Relaxed crystal structures

K2ZrI6 (R-3), relaxed in HSE06+D3:
{"group": "R-3", "cell": {"a": 7.997, "c": 18.967}, "sites": [["K", "6c", 0, 0, 0.2634], ["Zr", "3a", 0, 0, 0], ["I", "18f", 0.0932, 0.3268, 0.0855]]}

Na2ZrI6 (R-3), relaxed in HSE06+D3:
{"group": "R-3", "cell": {"a": 7.462, "c": 19.677}, "sites": [["Na", "6c", 0, 0, 0.3263], ["Zr", "3a", 0, 0, 0], ["I", "18f", 0.0142, 0.3141, 0.0864]]}

Na2TiBr6 (R-3), relaxed in HSE06+D3:
{"group": "R-3", "cell": {"a": 6.948, "c": 17.505}, "sites": [["Na", "6c", 0, 0, 0.3138], ["Ti", "3a", 0, 0, 0], ["Br", "18f", 0.0338, 0.3069, 0.0838]]}

Li2TiBr6 (R-3), relaxed in HSE06+D3:
{"group": "R-3", "cell": {"a": 6.426, "c": 18.012}, "sites": [["Li", "6c", 0, 0, 0.3322], ["Ti", "3a", 0, 0, 0], ["Br", "18f", 0.0029, 0.3163, 0.081]]}
